Relaxed structures from a DFT study of an interstitial O2 molecule in amorphous In-Zn oxide (In:Zn = 2:1)

They can include metastable forms and reference structures, such as a clean host or a free molecule. Learned potentials proposed many of the starting structures, and made any amorphous part.

A periodic cell (In48O98Zn24, charge -2), relaxed in HSE06:
170
Lattice="12.9793 0 0 0 12.9793 0 0 0 12.9793" pbc="T T T"
In 7.353 1.639 0.245
Zn 10.374 3.236 0.35
In 12.5 10.96 0.406
O 0.356 1.73 0.453
In 4.196 7.677 0.525
O 4.647 5.685 0.645
O 2.134 7.026 0.611
In 10.269 8.623 0.618
O 10.901 12.503 0.562
Zn 7.556 6.842 0.844
O 12.011 7.139 0.82
Zn 7.131 9.951 0.833
O 5.267 1.348 0.917
O 8.979 10.492 0.874
O 8.576 3.076 1.014
In 2.661 4.927 1.019
O 6.213 8.24 1.099
O 3.949 9.678 1.129
Zn 1.893 0.504 1.237
O 7.654 0.185 1.742
In 5.601 12.32 1.74
O 11.544 9.739 1.846
In 0.36 3.171 1.939
Zn 0.671 7.316 1.9
O 0.711 11.979 1.878
In 2.252 10.475 1.994
O 11.292 3.737 2.098
O 9.354 7.354 2.092
O 3.433 12.332 2.124
In 10.848 5.856 2.217
In 9.597 12.14 2.232
O 2.156 2.005 2.504
O 1.053 5.132 2.535
O 3.876 4.08 2.628
Zn 8.133 4.071 2.59
O 7.181 5.802 2.575
O 6.429 10.613 2.705
In 4.251 2.068 2.772
In 5.183 5.611 2.83
In 5.09 9.071 2.923
O 3.933 7.302 2.953
O 1.171 8.915 3.031
O 9.646 1.137 3.432
Zn 12.836 12.742 3.474
O 5.438 0.498 3.601
O 12.746 1.809 3.567
O 12.102 7.01 3.551
In 12.056 9.202 3.709
In 7.517 0.963 3.843
O 11.232 11.733 3.761
O 7.202 3.025 3.929
O 9.499 5.169 3.906
In 8.332 7.1 3.945
In 10.903 2.653 3.976
O 3.538 10.181 4.003
O 8.448 11.857 4.009
Zn 3.398 12.329 4.069
Zn 2.59 8.189 4.282
O 6.458 8.247 4.331
In 0.432 5.653 4.481
In 7.497 10.149 4.592
In 1.449 2.055 4.812
O 1.326 12.877 4.805
O 3.597 2.139 4.859
O 5.378 5.064 4.876
O 9.148 8.881 4.856
O 11.868 4.259 4.964
In 10.003 12.56 5.245
Zn 7.277 4.317 5.35
O 1.631 4.195 5.398
O 1.378 7.171 5.644
In 3.701 4.12 5.674
O 12.068 9.416 5.713
O 7.628 6.249 5.792
O 3.895 8.189 5.848
O 10.764 1.454 5.903
O 7.979 0.677 5.982
In 10.293 5.125 5.983
In 5.567 6.928 5.953
O 3.591 12.274 5.99
In 4.097 10.238 6.131
O 6.275 10.656 6.227
Zn 4.225 1.149 6.423
O 8.714 3.889 6.731
In 10.244 9.247 6.685
Zn 0.445 8.595 6.787
O 9.554 11.267 6.788
In 1.502 12.107 6.753
O 10.26 7.031 6.865
O 0.798 2.179 6.965
Zn 6.878 12.48 7.041
O 4.112 5.653 7.084
Zn 2.763 7.029 7.072
O 1.877 10.049 7.056
In 9.141 1.926 7.19
Zn 0.591 4.193 7.228
Zn 12.101 1.305 7.329
O 3.584 2.843 7.372
Zn 8.122 7.227 7.402
O 11.667 4.596 7.711
O 12.664 12.483 7.665
O 5.39 0.566 7.811
O 6.069 7.675 7.844
O 8.563 9.01 8.22
In 6.483 9.706 8.265
O 4.406 10.361 8.262
O 12.887 7.639 8.423
O 2.401 12.945 8.515
O 1.853 4.857 8.611
O 10.768 1.877 8.664
In 2.098 2.023 8.691
O 6.122 3.806 8.652
In 11.15 6.394 8.703
Zn 7.995 4.115 8.789
In 4.046 4.394 8.814
O 8.66 5.984 8.784
O 11.115 10.108 8.817
O 7.197 11.627 8.801
O 8.007 1.619 8.912
O 2.907 7.716 8.924
In 9.255 11.135 8.883
In 2.49 9.741 9.111
In 4.27 12.287 9.138
In 5.979 1.907 9.401
Zn 1.197 6.461 9.473
In 12.301 11.797 9.548
In 11.608 3.393 9.813
In 4.873 7.525 9.833
O 3.764 2.425 9.997
O 7.935 6.359 9.977
O 0.712 10.235 9.986
O 0.576 2.419 10.088
O 9.343 3.796 10.238
O 10.344 12.481 10.17
O 12.182 5.268 10.286
O 10.444 7.562 10.259
In 12.105 8.838 10.251
O 6.326 8.911 10.272
In 9.418 1.48 10.42
O 4.563 5.599 10.438
In 8.443 8.427 10.501
O 5.435 0.197 10.622
O 3.349 11.058 10.656
O 8.459 10.511 10.839
O 0.56 7.435 11.122
Zn 6.926 11.909 11.059
O 12.902 12.323 11.532
O 6.21 2.649 11.618
In 9.012 5.448 11.587
O 3.797 8.418 11.571
Zn 1.812 11.8 11.583
O 10.935 2.232 11.718
O 8.277 0.335 11.813
In 1.532 2.631 11.9
In 4.357 1.537 11.976
In 5.427 4.569 12.014
O 11.231 9.87 12.028
Zn 1.822 8.44 12.148
Zn 4.479 10.236 12.08
In 9.72 11.539 12.082
In 12.499 5.883 12.226
O 2.522 0.611 12.275
Zn 11.997 0.804 12.434
O 8.8 7.669 12.424
O 3.402 3.432 12.578
O 7.226 5.365 12.568
O 5.993 11.246 12.77
O 0.825 4.375 12.927
O 10.562 5.14 12.889
O 1.446 10.194 12.934
